Relaxed structures: Sc2Zn3Al

Films of Sc2Zn3Al with (10-10) faces were cut to different thicknesses. Each has the bulk's composition, and bare surfaces. Indices refer to the conventional cell of the ordered crystal (P63/mmc). The in-plane lattice was held at the bulk's, and all atoms relaxed.

The (10-10) surface of Sc2Zn3Al (P63/mmc), 4.5 Å film, relaxed in r2SCAN:
12
Lattice="5.2668 0 0 0 8.4087 0 0 0 16.141" pbc="T T F"
Zn 2.633 2.102 6.36
Sc 0 0.465 6.565
Sc 0 3.74 6.565
Zn 1.239 6.307 7.429
Zn 4.028 6.307 7.429
Al 2.633 0 8.07
Al 2.633 4.204 8.07
Zn 1.239 2.102 8.712
Zn 4.028 2.102 8.712
Sc 0 4.669 9.575
Sc 0 7.944 9.575
Zn 2.633 6.307 9.781

The (10-10) surface of Sc2Zn3Al (P63/mmc), 4.5 Å film, relaxed in PBEsol:
12
Lattice="5.2308 0 0 0 8.3617 0 0 0 16.141" pbc="T T F"
Zn 2.615 2.09 6.374
Sc 0 0.471 6.594
Sc 0 3.709 6.594
Zn 1.231 6.271 7.412
Zn 4 6.271 7.412
Al 2.615 0 8.07
Al 2.615 4.181 8.07
Zn 1.231 2.09 8.729
Zn 4 2.09 8.729
Sc 0 4.652 9.547
Sc 0 7.89 9.547
Zn 2.615 6.271 9.767

The (10-10) surface of Sc2Zn3Al (P63/mmc), 9.1 Å film, relaxed in r2SCAN:
24
Lattice="5.2668 0 0 0 8.4087 0 0 0 20.6709" pbc="T T F"
Zn 2.633 2.102 6.374
Sc 0 0.517 6.554
Sc 0 3.688 6.554
Zn 1.232 6.307 7.344
Zn 4.035 6.307 7.344
Al 2.633 4.23 8.029
Al 2.633 8.383 8.029
Zn 1.272 2.102 8.785
Zn 3.995 2.102 8.785
Sc 0 4.689 9.561
Sc 0 7.924 9.561
Zn 2.633 6.307 9.678
Zn 0 2.102 10.993
Sc 2.633 0.484 11.11
Sc 2.633 3.72 11.11
Zn 1.362 6.307 11.886
Zn 3.905 6.307 11.886
Al 0 0.025 12.642
Al 0 4.179 12.642
Zn 1.401 2.102 13.327
Zn 3.865 2.102 13.327
Sc 2.633 4.721 14.117
Sc 2.633 7.892 14.117
Zn 0 6.307 14.297

The (10-10) surface of Sc2Zn3Al (P63/mmc), 9.1 Å film, relaxed in PBEsol:
24
Lattice="5.2308 0 0 0 8.3617 0 0 0 20.6709" pbc="T T F"
Zn 2.615 2.09 6.402
Sc 0 0.52 6.594
Sc 0 3.661 6.594
Zn 1.228 6.271 7.354
Zn 4.003 6.271 7.354
Al 2.615 4.202 8.049
Al 2.615 8.34 8.049
Zn 1.264 2.09 8.804
Zn 3.967 2.09 8.804
Sc 0 4.666 9.565
Sc 0 7.876 9.565
Zn 2.615 6.271 9.681
Zn 0 2.09 10.99
Sc 2.615 0.485 11.106
Sc 2.615 3.696 11.106
Zn 1.351 6.271 11.867
Zn 3.879 6.271 11.867
Al 0 0.021 12.622
Al 0 4.159 12.622
Zn 1.388 2.09 13.317
Zn 3.843 2.09 13.317
Sc 2.615 4.701 14.077
Sc 2.615 7.842 14.077
Zn 0 6.271 14.269

The (10-10) surface of Sc2Zn3Al (P63/mmc), 13.6 Å film, relaxed in r2SCAN:
36
Lattice="5.2668 0 0 0 8.4087 0 0 0 25.2009" pbc="T T F"
Zn 2.633 2.102 6.363
Sc 0 0.53 6.555
Sc 0 3.674 6.555
Zn 1.232 6.307 7.334
Zn 4.035 6.307 7.334
Al 2.633 4.226 8.003
Al 2.633 8.387 8.003
Zn 1.275 2.102 8.787
Zn 3.992 2.102 8.787
Sc 0 4.701 9.562
Zn 2.633 6.307 9.638
Sc 0 7.912 9.562
Zn 0 2.102 10.996
Sc 2.633 0.517 11.092
Sc 2.633 3.687 11.092
Zn 1.372 6.307 11.826
Zn 3.895 6.307 11.826
Al 0 0 12.6
Al 0 4.204 12.6
Zn 1.372 2.102 13.375
Zn 3.895 2.102 13.375
Sc 2.633 4.721 14.109
Sc 2.633 7.892 14.109
Zn 0 6.307 14.205
Sc 0 0.497 15.638
Zn 2.633 2.102 15.563
Sc 0 3.707 15.638
Zn 1.275 6.307 16.414
Zn 3.992 6.307 16.414
Al 2.633 0.022 17.198
Al 2.633 4.183 17.198
Zn 1.232 2.102 17.867
Zn 4.035 2.102 17.867
Sc 0 4.735 18.645
Sc 0 7.878 18.645
Zn 2.633 6.307 18.838

The (10-10) surface of Sc2Zn3Al (P63/mmc), 13.6 Å film, relaxed in PBEsol:
36
Lattice="5.2308 0 0 0 8.3617 0 0 0 25.2009" pbc="T T F"
Zn 2.615 2.09 6.405
Sc 0 0.533 6.609
Sc 0 3.648 6.609
Zn 1.227 6.271 7.356
Zn 4.003 6.271 7.356
Al 2.615 4.2 8.039
Al 2.615 8.343 8.039
Zn 1.266 2.09 8.82
Zn 3.965 2.09 8.82
Sc 0 4.679 9.579
Sc 0 7.864 9.579
Zn 2.615 6.271 9.66
Zn 0 2.09 11.009
Sc 2.615 0.513 11.101
Sc 2.615 3.668 11.101
Zn 1.362 6.271 11.83
Zn 3.869 6.271 11.83
Al 0 0 12.6
Al 0 4.181 12.6
Zn 1.362 2.09 13.371
Zn 3.869 2.09 13.371
Sc 2.615 4.694 14.099
Sc 2.615 7.849 14.099
Zn 0 6.271 14.192
Zn 2.615 2.09 15.541
Sc 0 0.498 15.622
Sc 0 3.683 15.622
Zn 1.266 6.271 16.381
Zn 3.965 6.271 16.381
Al 2.615 0.019 17.162
Al 2.615 4.162 17.162
Zn 1.227 2.09 17.845
Zn 4.003 2.09 17.845
Sc 0 4.714 18.591
Sc 0 7.829 18.591
Zn 2.615 6.271 18.796
